Relaxed structures: amorphous Ba0.6Si0.4O1.02N0.25 on 4H-SiC

The learned potential PET-MAD made the insulator by melting and quenching. DFT then relaxed each cell, the stacks only partly.

A cell of the glass alone (Ba27N12O45Si18), relaxed in r2SCAN:
102
Lattice="12.7642 -0.8818 -0.2293 -0.8818 11.6302 0.1373 -0.2293 0.1373 12.7839" pbc="T T T"
N 10.83 7.498 0.006
O 11.544 1.208 0.194
Ba 2.409 9.42 0.235
Ba 3.095 2.534 0.385
Ba 9.809 3.405 0.53
O 0.836 3.859 0.519
Ba 6.252 4.625 0.701
O 3.735 7.321 0.803
Ba 6.796 0.549 1.138
Ba 8.467 8.184 1.198
Si 11.539 6.948 1.506
O 0.316 8.542 1.748
O 4.89 9.568 1.655
N 11.725 5.27 1.783
O 6.187 7.149 1.873
Si 4.762 7.964 1.919
O 1.976 0.941 2.058
O 3.691 4.262 2.49
Ba 1.785 6.373 2.512
Ba 12.317 2.009 2.57
Ba -0.859 10.829 2.607
O 10.6 7.621 2.724
N 9.29 1.918 2.929
O 8.365 4.517 2.853
N 6.457 2.602 3.094
Si 9.568 0.333 3.407
Si 8.059 3.01 3.425
O 4.128 7.722 3.411
O 7.388 10.982 3.508
Si 2.524 1.017 3.614
N 11.039 -0.274 3.826
N 4.217 0.941 3.757
Si 3.193 3.843 3.973
Ba 5.813 5.707 3.957
Ba 10.636 5.238 4.086
N 1.974 2.616 4.2
Si 5.401 2.035 4.294
Ba 4.786 10.278 4.259
O 0.787 11.522 4.577
N 2.342 5.064 4.818
O 4.544 3.425 4.884
O -0.303 4.148 5.067
O 8.244 3.187 5.154
Si 1.25 3.843 5.352
N 6.181 1.445 5.737
Ba 8.351 9.82 5.927
Si 7.711 1.933 6.096
Ba 0.165 0.774 6.231
O 5.733 6.814 6.235
O 8.93 0.769 6.27
O 5.649 9.464 6.567
O 1.512 3.234 6.845
Ba 3.366 6.005 7.083
Ba 3.853 1.907 7.339
Si 5.998 8.048 7.31
Ba 7.211 5.111 7.411
O 9.72 6.35 7.55
O 8.1 2.433 7.715
O 10.054 9.007 7.717
Si 9.272 1.176 7.876
N 7.576 8.004 7.858
O 0.918 11.327 8.135
O 10.743 1.725 8.173
Ba 3.371 9.881 8.197
O 1.863 7.748 8.301
Si 9.179 7.72 8.284
O 4.768 4.119 8.585
O 4.97 7.856 8.568
Ba -0.462 9.063 8.747
O 8.815 0.052 8.899
Ba 10.306 4.364 9.055
Ba 0.556 3.654 9.19
O -0.004 6.269 9.441
O 4.805 0.439 9.5
Si 1.555 6.8 9.615
O 7.772 5.209 9.73
N 2.627 5.482 9.677
O 2.877 2.758 9.794
Si 3.702 4.172 9.865
N 9.4 7.531 10.07
Ba 6.961 9.529 10.175
Ba 6.608 2.567 10.296
Ba 2.061 0.357 10.355
Ba 10.888 0.039 10.617
O 11.448 9.374 10.716
Si 8.473 6.189 10.848
O 4.027 9.75 10.86
O 1.618 7.744 10.957
O 11.584 3.09 11.053
Ba 4.42 7.093 11.1
Si 4.293 11.353 11.078
O 6.717 0.011 11.341
O 4.532 4.266 11.286
O 9.617 5.198 11.445
Si 10.216 8.506 11.401
O 0.566 2.027 11.481
O 9.014 9.602 11.81
O 7.341 6.786 11.867
O 4.152 0.302 12.103
Ba -0.465 6.427 12.142
Si -0.339 3.071 12.358
O 7.226 2.837 12.659

A cell of the glass alone (Ba27N12O45Si18), relaxed in r2SCAN:
102
Lattice="12.7144 0.1754 -0.1764 0.1754 11.7025 -0.2135 -0.1764 -0.2135 12.5514" pbc="T T T"
Ba 10.92 11.351 -0.264
Ba 6.812 6.585 -0.09
N 4.141 1.635 0.063
N 5.148 10.525 0.128
N 0.169 1.512 0.222
O 7.87 4.191 0.246
Si 1.274 0.279 0.799
O 7.504 9.116 0.756
Ba 6.809 1.196 0.869
Ba 12.232 4.384 1.231
Si 5.846 9.577 1.287
O 0.503 10.765 1.294
Si 3.57 1.953 1.649
O 9.06 11.207 1.615
O 2.899 3.502 1.748
O 5.151 8.141 1.662
Si 8.202 4.355 1.828
Ba 3.317 6.141 1.804
N 0.752 6.644 1.796
N 2.328 0.825 2.077
O 9.811 4.576 2.063
Si 8.127 9.97 2.099
O 7.403 5.651 2.491
O 7.742 3.024 2.673
N 6.552 10.311 2.689
O 4.802 1.944 2.75
O 8.973 9.064 3.167
Ba 11.286 10.772 3.16
Ba 2.29 10.188 3.257
Ba 10.133 6.798 3.36
Si 0.719 7.174 3.387
O 12.472 8.651 3.615
O 12.199 3.699 3.842
Ba 6.518 7.78 4.037
Ba 1.708 2.359 4.066
N 2.255 7.478 4.096
Ba 9.765 2.782 4.25
Ba 5.821 3.878 4.202
O 12.671 6.24 4.263
Ba 5.849 0.395 4.637
O 0.362 0.129 4.794
Si 12.239 4.841 5.012
O 4.469 6.129 5.103
O 9.797 0.284 5.299
Si 3.39 7.348 5.281
O 4.248 8.794 5.337
N 10.688 5.057 5.59
O 3.783 2.207 5.669
O 8.697 6.928 5.717
O 7.011 2.166 5.995
O 3.931 11.27 6.034
O 8.04 4.506 6.141
Ba 8.998 9.463 6.159
O 0.635 4.329 6.341
Si 0.374 0.141 6.4
Si 9.337 5.595 6.419
Si 4.763 9.85 6.548
Ba 0.123 7.888 6.626
N 6.392 10.051 6.649
Si 10.045 0.871 6.797
O 1.672 1.112 6.841
Si 3.35 1.109 6.766
O 11.749 1.067 6.898
O 2.773 7.217 6.851
O 0.679 10.421 6.891
Si 7.928 3.067 6.992
N 9.473 2.406 7.172
Ba 3.056 4.444 7.157
O 9.67 11.484 7.651
O 10.785 8.631 7.762
O 3.941 9.349 7.904
O 9.507 5.566 8.036
Ba 11.754 3.533 8.115
O 3.925 1.436 8.208
O 7.152 3.307 8.411
Si 3.085 7.967 8.361
Ba 7.022 0.44 8.456
Ba 6.7 6.011 8.457
Ba 11.742 10.655 8.882
O 1.682 8.434 8.985
Ba 2.306 11.357 9.175
N 4.128 7.021 9.256
O 3.024 4.464 9.621
Ba 10.134 7.38 9.835
O 0.48 1.686 10.028
O 7.628 7.375 10.247
Ba 5.1 2.459 10.332
Si 3.84 5.726 10.339
Ba 5.783 9.249 10.284
O 4.477 11.441 10.35
O 10.728 1.176 10.636
Ba 8.872 3.036 10.597
O 5.335 5.097 10.65
O 7.29 1.19 10.881
O 11.536 9.219 10.984
Si 12.097 1.969 11.079
O 11.714 3.598 11.151
Ba 1.967 3.343 11.692
O 3.051 6.069 11.73
N 2.232 11.003 11.898
Si 3.909 11.445 11.926
Ba 1.13 8.399 11.986

A cell of the glass alone (Ba27N12O45Si18), relaxed in r2SCAN:
102
Lattice="12.2569 -0.2028 -0.2631 -0.2028 12.6171 -0.0024 -0.2631 -0.0024 12.7559" pbc="T T T"
O 9.705 3.172 -0.124
N 1.867 3.864 0.113
Si 4.761 8.625 0.131
Ba 0.988 8.415 0.159
N -0.071 6.043 0.503
N 11.154 9.882 0.625
O 5.804 2.279 0.74
Ba 9.533 5.693 0.82
N 6.263 8.622 0.92
O 7.62 0.327 0.982
Ba 4.604 5.688 1.008
O 3.555 8.157 1.177
Ba 3.373 2.093 1.496
Ba 8.572 10.632 1.565
Si 6.503 1.216 1.769
O 1.286 11.078 1.773
Si 11.953 10.636 1.942
Ba 9.781 1.676 2.105
O 8.608 7.89 2.072
Si 6.994 7.861 2.233
O 11.184 12.083 2.239
O 5.271 0.243 2.315
Ba 3.727 10.623 2.282
Ba 1.079 5.071 2.624
O 6.509 6.356 2.658
O 7.218 1.996 2.988
O 9.592 4.158 3.279
O 11.884 9.771 3.339
N 3.677 4.992 3.45
O 6.601 8.753 3.627
O 2.176 2.552 3.817
O 11.969 3.104 3.922
Ba 10.214 8.016 4.076
Ba 6.945 4.181 4.17
O 8.679 10.315 4.302
Si 10.735 4.141 4.41
Si 3.278 3.788 4.54
O 11.427 5.599 4.547
O 9.796 1.117 4.605
Ba 4.941 6.981 4.848
Si 7.277 9.706 4.83
Ba 6.102 0.718 5.022
Ba 11.017 11.789 4.968
Si 1.057 2.794 5.066
O 4.53 2.935 5.143
O 6.096 10.75 5.187
N 1.99 4.094 5.731
Si 9.474 1.949 5.938
O 10.249 3.496 5.859
O 7.902 2.355 5.974
O 0.747 1.588 6.061
N 7.623 8.698 6.209
Ba 0.918 6.348 6.583
O 10.493 8.553 6.619
N 6.347 6.057 6.757
Si 9.016 8.801 7.24
O 10 1.222 7.289
Si 6.838 7.52 7.432
O 5.241 0.549 7.471
Ba 3.372 2.353 7.455
Ba 6.413 10.873 7.8
Ba 7.725 3.938 7.885
O 8.477 7.476 8.162
O 9.059 10.142 8.155
N 5.814 8.321 8.539
Ba 11.989 2.201 8.554
O 2.596 6.736 8.652
N 5.683 2.894 8.946
O -0.028 6.537 8.895
Ba 11.647 9.305 8.929
Si 5.63 1.194 8.972
Ba 4.848 5.691 9.352
O 4.012 0.809 9.735
Si 1.369 6.709 9.743
Ba 9.027 12.388 9.748
N 6.712 0.205 9.797
O 1.32 0.564 9.759
Ba 3.656 9.166 9.769
O 9.29 3.292 9.937
Ba 9.977 6.011 9.991
O 2.343 2.868 10.267
O 1.325 8.22 10.396
Si 2.615 1.207 10.472
O 11.1 10.83 10.798
N 1.551 5.479 10.922
O 10.808 1.422 11.043
O 11.5 3.947 11.03
Ba 7.281 8.225 11.031
O 10.332 8.357 11.102
Si 10.203 2.91 11.233
Ba 6.833 3.299 11.439
Si 2.517 4.095 11.412
O 7.78 5.773 11.396
O 4.097 4.339 11.579
O 4.569 7.639 11.567
Si 10.231 9.847 11.818
O 8.678 10.366 11.765
Ba 5.183 12.384 11.911
O 2.764 0.814 12.035
Si 0.4 4.964 12.222
O 4.064 10.112 12.343
Ba 0.257 0.095 12.464

A cell of the glass alone (Ba27N12O45Si18), relaxed in r2SCAN:
102
Lattice="12.3686 0.2004 -0.3996 0.2004 12.6802 -0.3236 -0.3996 -0.3236 12.3975" pbc="T T T"
O 5.806 9.228 -0.302
N 8.134 10.791 -0.26
Si 7.405 9.27 -0.182
O 11.882 5.366 -0.136
Si 0.329 1.024 -0.026
Si 7.91 12.442 0.019
Si 8.863 7.416 0.145
N 8.994 5.686 0.269
Ba 0.92 7.96 0.341
O 11.646 0.268 0.381
O 6.168 0.329 0.493
O 3.248 7.235 0.51
O 10.549 7.574 0.473
Ba 9.877 2.356 0.736
Ba 3.615 0.571 0.796
Si 10.662 5.879 0.774
Si 7.451 4.935 0.889
O 1.992 10.933 0.87
O 1.173 1.902 1.031
N 8.039 8.4 1.296
N 7.6 3.354 1.442
Ba 4.467 5.193 1.616
Ba 4.109 9.362 1.58
O 8.541 0.213 1.707
Ba 9.549 10.621 2.145
N 6.911 5.969 2.188
O 10.894 5.471 2.304
O 3.849 2.59 2.508
Ba 1.14 4.094 2.513
Si 7.408 7.509 2.648
O 0.439 8.885 2.896
Ba 0.554 0.041 3.036
Ba 6.535 1.411 2.95
O 6.171 8.476 3.267
N 10.884 2.463 3.446
N 3.445 0.17 3.555
O 7.408 10.86 3.633
Ba 8.813 4.608 3.786
O 8.531 7.414 3.826
O 2.251 10.561 3.808
Si 3.404 1.867 3.934
O 3.576 5.37 3.915
Ba 11.201 7.574 3.898
O 2.753 7.911 3.952
Si 1.563 9.055 4.023
O 4.778 10.47 4.042
O 10.817 12.459 4.022
Si 10.03 1.27 4.157
Si 6.301 9.848 4.192
O 1.86 2.268 4.348
Si 3.541 11.56 4.274
Si 2.556 6.336 4.722
O 8.587 1.494 4.844
N 0.975 5.781 4.774
O 4.507 2.24 5.106
O 1.039 9.016 5.561
Ba -0.048 3.523 5.71
O 6.472 9.501 5.763
O 10.541 5.908 5.902
O 10.303 9.5 5.876
Ba 8.458 11.744 5.86
O 3.302 11.754 5.861
Ba 5.064 4.565 6.027
O 3.219 6.594 6.24
Ba 8.333 7.85 6.404
Ba 3.879 9.087 6.504
Ba 0.569 11.316 6.466
O 8.143 4.944 6.566
Si 9.712 5.12 7.069
O 10.457 3.692 7.335
Ba 0.608 6.9 7.275
Si 10.455 10.061 7.411
O 10.78 11.682 7.38
Ba 4.463 0.956 7.586
Ba 7.971 2.368 7.665
O 6.763 0.091 7.978
O 11.914 9.361 7.955
O 5.668 3.4 8.257
O 9.676 6.022 8.45
N 9.125 9.723 8.373
O 1.875 10.27 8.716
O 4.39 9.481 9.034
O 3.942 12.088 9.261
Ba 6.751 10.819 9.352
Si 0.797 9.144 9.523
Si 3.334 10.633 9.498
Ba 7.204 5.301 9.724
N 1.387 7.602 9.707
Ba 10.197 8.087 9.947
Ba 10.825 3.891 9.976
Ba 10.328 11.978 10.042
O 8.432 3.204 10.053
Ba 3.849 7.334 10.635
O 11.451 1.658 10.835
N 0.134 9.862 10.934
Ba 6.293 2.165 11.099
N 7.828 7.791 11.149
O 2.879 10.391 11.081
O 1.23 12.378 11.294
O 7.969 0.255 11.465
Si 1.339 10.762 11.689
O 6.007 4.72 11.988

A cell of the glass alone (Ba27N12O45Si18), relaxed in r2SCAN:
102
Lattice="12.3832 0.1514 0.08 0.1514 12.2803 0.0945 0.08 0.0945 12.7102" pbc="T T T"
O 11.009 1.735 0.156
O 0.292 10.008 0.172
O 6.346 8.48 0.328
Ba 3.665 8.785 0.269
Ba 1.786 12.053 0.521
O 1.632 6.874 0.568
Ba 4.886 1.285 0.883
O 4.589 5.919 1.086
Ba 10.528 11.391 1.052
O 2.614 2.144 1.522
O 10.732 5.168 1.51
O 10.578 8.723 1.603
Ba 6.814 10.649 1.652
O 8.183 4.551 2.128
O 2.596 10.231 2.201
Ba 11.865 2.897 2.432
Ba 0.618 8.729 2.447
Ba 6.503 6.839 2.525
O 12.208 0.186 2.712
Ba 3.189 4.482 2.706
Si 9.579 5.215 2.686
O 9.126 6.838 2.835
Si 9.844 8.331 2.989
O 4.97 9.301 2.957
O 4.488 11.933 3.128
Si 3.838 10.447 3.185
N 8.553 9.387 3.298
Ba 2.217 1.108 3.96
O 1.396 3.463 4.063
O 10.397 11.25 4.133
N 10.042 4.549 4.157
O 10.963 8.172 4.182
Si 11.842 12.025 4.287
Ba 7.864 3.223 4.511
Si 8.914 10.516 4.503
O 5.17 4.793 4.637
O 7.714 11.597 4.647
O 3.266 10.181 4.74
O 11.372 1.227 4.905
N 0.627 10.949 4.981
O 6.341 7.174 5.195
Ba 5.909 9.655 5.49
Ba 12.083 4.838 5.589
Si 5.809 5.748 5.806
Ba 9.017 6.937 5.751
Si 2.031 10.595 5.778
O 9.06 9.788 5.973
Si 10.703 1.493 6.428
O 9.113 1.859 6.366
O 7.16 4.999 6.425
O 2.782 11.931 6.635
Ba 11.549 9.326 6.705
O 11.51 2.733 7.111
O 4.782 6.026 7.079
N 2.022 9.606 7.179
O 11.025 12.376 7.341
Ba 8.461 11.801 7.435
Ba 4.218 3.428 7.505
N 11.18 6.602 7.549
O 4.678 10.253 7.82
Si 3.135 10.763 7.868
Ba 0.801 0.935 8.404
O 8.778 7.856 8.49
Ba 8.784 3.17 8.714
Ba 3.471 7.74 8.724
O 2.127 3.122 8.78
Si 10.264 6.955 8.904
Ba 6.788 6.114 8.966
Ba 12.257 4.557 9.136
N 5.92 3.745 9.286
O 2.751 11.286 9.338
O 8.116 0.741 9.724
O 9.73 5.59 9.71
N 8.685 10.403 9.833
Si 9.061 8.793 9.911
N 10.681 8.238 10.035
O 10.874 2.624 10.329
Ba 0.294 10.077 10.425
Ba 5.429 11.123 10.375
O 5.449 8.434 10.529
Si 9.089 11.763 10.749
O 1.872 7.862 10.768
O 5.688 1.394 10.918
Si 5.977 3.178 10.85
O 0.576 0.987 10.994
O 8.07 7.968 11.01
N 10.708 12.143 11.035
Si 7.371 1.223 11.186
Si 11.328 1.368 11.295
Ba 2.395 3.165 11.315
O 0.948 5.362 11.287
N 7.593 2.858 11.421
O 3.535 5.995 11.442
Si 6.546 7.887 11.597
O 6.228 6.242 11.693
Si 1.974 6.548 11.725
N 4.951 3.783 12.084
N 8.027 12.127 12.139
Ba 9.549 4.093 12.255
Si 4.877 5.442 12.306
Ba 11.347 7.267 12.465
O 4.41 11.413 12.645

A cell of the glass alone (Ba27N12O45Si18), relaxed in r2SCAN:
102
Lattice="12.6779 -0.0815 -0.1403 -0.0815 12.0136 0.1188 -0.1403 0.1188 11.9454" pbc="T T T"
O 3.617 4.765 0.023
Si 6.023 1.29 0.089
Si -0.039 6.409 0.105
Si 1.778 8.815 0.08
O 1.14 5.238 0.369
O 3.206 8.003 0.365
Ba 11.673 10.271 0.437
Ba 12.323 2.83 0.576
O 7.232 1.973 0.943
O 4.654 1.134 0.984
O 10.045 8.206 1.028
Ba 2.129 0.076 1.192
Si 2.476 4.697 1.248
Ba 5.383 6.132 1.244
Ba 7.939 9.781 1.181
O 2.158 3.07 1.422
O 12.102 6.571 1.524
O 1.276 9.489 1.475
Ba 8.618 4.065 1.741
N 9.617 11.382 1.941
O 12.329 0.373 2.006
O 10.209 2.042 1.961
Si 10.868 7.422 2.167
Si 10.724 0.56 2.469
N 2.956 5.429 2.661
O 6.289 4.322 2.899
O 9.869 6.389 2.962
Ba 2.777 8.136 3.027
Ba 4.156 2.935 3.155
Ba 7.066 0.752 3.328
O 5.583 7.902 3.264
O 11.515 8.437 3.283
O 6.924 10.226 3.408
O 2.641 10.98 3.746
O 11.204 4.33 3.99
O 10.808 0.54 4.129
Si 6.116 9.094 4.222
Si 10.35 5.638 4.412
O 4.715 0.548 4.512
Ba 0.996 5.059 4.645
Si 12.105 8.065 4.843
Ba 6.286 5.746 4.884
O 1.019 7.706 4.898
O 4.761 9.826 4.932
Si 3.771 11.217 4.871
Ba 9.357 10.473 4.962
Ba 0.421 11.76 4.957
O 8.928 5.168 5.085
Ba 9.787 2.566 5.363
N 11.191 6.73 5.4
O 7.039 8.548 5.448
N 11.916 9.522 5.695
N 7.886 0.632 5.792
O 2.708 3.316 5.881
O 3.121 11.212 6.376
O 4.196 6.301 6.642
Ba 2.829 8.49 6.711
Ba 4.775 1.587 6.924
Ba 8.894 7.121 6.909
O 5.769 4.166 7.119
Si 8.346 0.63 7.424
Si 2.147 3.503 7.391
Si 11.987 9.553 7.411
O 0.776 4.359 7.517
Ba 6.216 10.199 7.511
Si 4.659 5.189 7.694
O 9.476 1.765 7.817
O 8.927 11.071 7.82
O 0.733 8.93 8.033
N 11.748 11.17 8.072
O 2.065 2.075 8.167
N 10.561 8.839 8.202
O 3.34 4.362 8.304
Ba 12.142 6.45 8.367
N 7.055 0.761 8.518
O 7.116 7.918 8.602
Si 10.251 10.497 8.7
Ba 11.968 1.935 8.775
O 9.72 5.345 8.876
O 4.518 8.419 9.014
Ba 1.745 11.464 8.972
Ba 7.485 3.569 9.087
O 5.322 5.899 9.072
O 4.574 11.807 9.307
Si 5.8 7.476 9.422
Si 5.985 0.599 9.8
Ba 2.724 6.535 10.255
O 9.88 10.651 10.289
Si 10.049 4.803 10.428
N 5.613 2.155 10.478
O 10.299 3.181 10.495
Ba 9.14 7.745 10.48
Ba 3.055 2.636 10.719
N 11.366 5.715 10.928
O 0.653 1.325 10.991
O 6.102 7.631 11.013
O 2.063 10.244 11.125
Ba 4.621 9.947 11.225
O 8.664 5.128 11.258
N 0.515 7.878 11.311
Ba 9.01 0.96 11.372
N 6.409 11.894 11.461
